Relaxed structures from a DFT study of Al on Si's site next to N on O's site in SiO2 (P3221)

They can include metastable forms, forms that only their symmetry keeps from distorting, and reference structures, such as a clean host or a free molecule. Many lattices were held, and may come from another functional. Learned potentials proposed many of the starting structures, and made any amorphous part.

A supercell with the defect (1 Al, 1 N, 95 O and 47 Si atoms, net moment 2 μB), relaxed in HSE06:
144
Lattice="-12.2981 4.2602 0 -2.4596 -12.7805 0 7.3788 4.2602 10.8321" pbc="T T T"
Si -8.485 -6.269 0.023
Si -11.003 -2.041 0.001
O -7 -6.019 0.601
O -2.16 -6.03 0.611
O -4.631 -1.778 0.645
O -7.096 2.486 0.627
O -4.677 -10.261 0.681
O -11.757 -5.915 0.661
O -9.555 -1.78 0.654
O -12.021 2.516 0.652
N -2.193 -10.935 1.128
O -9.555 1.758 1.136
O -4.646 1.754 1.148
O -4.582 -6.765 1.197
O -12.007 -2.535 1.161
O -7.09 -2.492 1.159
O -2.174 -2.505 1.159
O -9.384 -6.783 1.261
Si -10.873 -6.509 1.835
Si -6.051 -6.518 1.808
Si -1.168 -6.531 1.78
Si -8.541 -2.258 1.814
Si -3.633 -2.284 1.804
Si -10.999 2.012 1.794
Si -6.101 2.006 1.796
Si -3.774 -10.75 1.9
O -11.476 -7.896 2.42
O -6.585 -7.897 2.447
O -1.694 -7.904 2.448
O -4.14 -3.66 2.464
O -9.036 -3.638 2.474
O 0.786 -3.621 2.456
O -6.602 0.627 2.452
O -1.738 0.617 2.491
O -1.088 -5.4 2.932
O 1.377 -1.099 2.926
O -6.016 3.135 2.943
O -3.573 -9.64 3.024
O -6.016 -5.401 2.975
O -3.578 -1.169 2.975
O -8.47 -1.13 2.968
O -10.825 -5.466 3.072
Si -7.535 -8.514 3.599
Si -2.606 -8.488 3.636
Si -5.084 -4.262 3.628
Si -0.152 -4.27 3.597
Si -7.53 0.006 3.615
Si -9.968 4.287 3.573
Si -9.933 -4.269 3.659
Si -2.666 -0.04 3.654
O 1.384 1.185 4.186
O -8.465 -7.379 4.256
O -3.547 -7.35 4.253
O -10.897 -3.144 4.288
O -6.01 -3.113 4.269
O -1.086 -3.136 4.257
O -3.593 1.107 4.288
O -8.461 1.153 4.256
O -4.139 3.622 4.748
O -1.681 -9.128 4.787
O -4.163 -4.878 4.801
O 0.78 -4.902 4.751
O -8.97 -4.848 4.817
O -6.582 -0.612 4.765
O -1.69 -0.643 4.778
O -9.082 3.658 4.76
Si -8.515 -6.267 5.426
Si -3.622 -6.253 5.434
Si 1.309 -6.264 5.425
Si -6.075 -1.989 5.429
Si -1.149 -2.019 5.419
Si -3.65 2.25 5.431
Si -8.544 2.284 5.403
Si 1.294 2.251 5.399
O -7.089 2.576 6.028
O -7.054 -6.081 6.067
O -2.161 -6.01 6.06
O -4.616 -1.761 6.077
O 0.306 -1.754 6.051
O -9.547 -1.736 6.082
O -2.191 2.469 6.073
O 2.736 2.475 6.073
O 0.268 1.713 6.522
O -4.602 -6.817 6.582
O 0.294 -6.757 6.58
O -7.089 -2.464 6.586
O -2.146 -2.509 6.582
O 2.76 -2.483 6.568
O -4.661 1.776 6.589
O -7.086 6.024 6.568
Si -6.059 -6.583 7.228
Si -1.16 -6.514 7.221
Si -3.609 -2.301 7.222
Si -8.538 -2.231 7.245
Si 1.309 -2.245 7.218
Si -6.127 2.031 7.205
Si -1.166 1.962 7.214
Si 3.762 1.997 7.223
O -4.092 -3.725 7.793
O -6.71 0.655 7.785
O -1.679 -7.896 7.863
O 3.25 -7.886 7.873
O 0.777 -3.624 7.859
O -1.681 0.583 7.87
O 3.261 0.622 7.893
O -4.131 4.818 7.867
O -5.984 -5.47 8.382
O -1.09 -5.393 8.378
O 3.797 -5.382 8.414
O -3.536 -1.204 8.413
O 1.378 -1.126 8.377
O -6.05 3.12 8.393
O -1.058 3.086 8.366
O 3.834 3.131 8.368
Si 2.314 -8.518 9.018
Si -5.058 -4.288 8.971
Si -0.158 -4.247 9.015
Si -2.6 -0.046 9.044
Si 2.303 0.012 9.04
Si -7.589 0.07 9.015
Si -5.08 4.233 9.033
Si -0.151 4.247 9.016
O -5.967 -3.116 9.528
O 3.735 -3.042 9.611
O 1.375 -7.382 9.67
O -1.087 -3.119 9.682
O -3.539 1.101 9.674
O 1.351 1.157 9.654
O -5.994 5.395 9.673
O -1.105 5.37 9.661
O -4.123 -4.895 10.148
O 0.776 -4.877 10.172
O -1.655 -0.638 10.21
O 3.208 -0.579 10.24
O -6.628 -0.424 10.184
O -4.155 3.597 10.19
O 0.788 3.648 10.186
O 5.69 3.635 10.191
Al -5.82 -1.845 10.641
Si 1.261 -6.262 10.815
Si 3.745 -1.982 10.827
Si 1.29 2.261 10.828
Si 6.211 2.252 10.83
Si -1.17 6.509 10.804
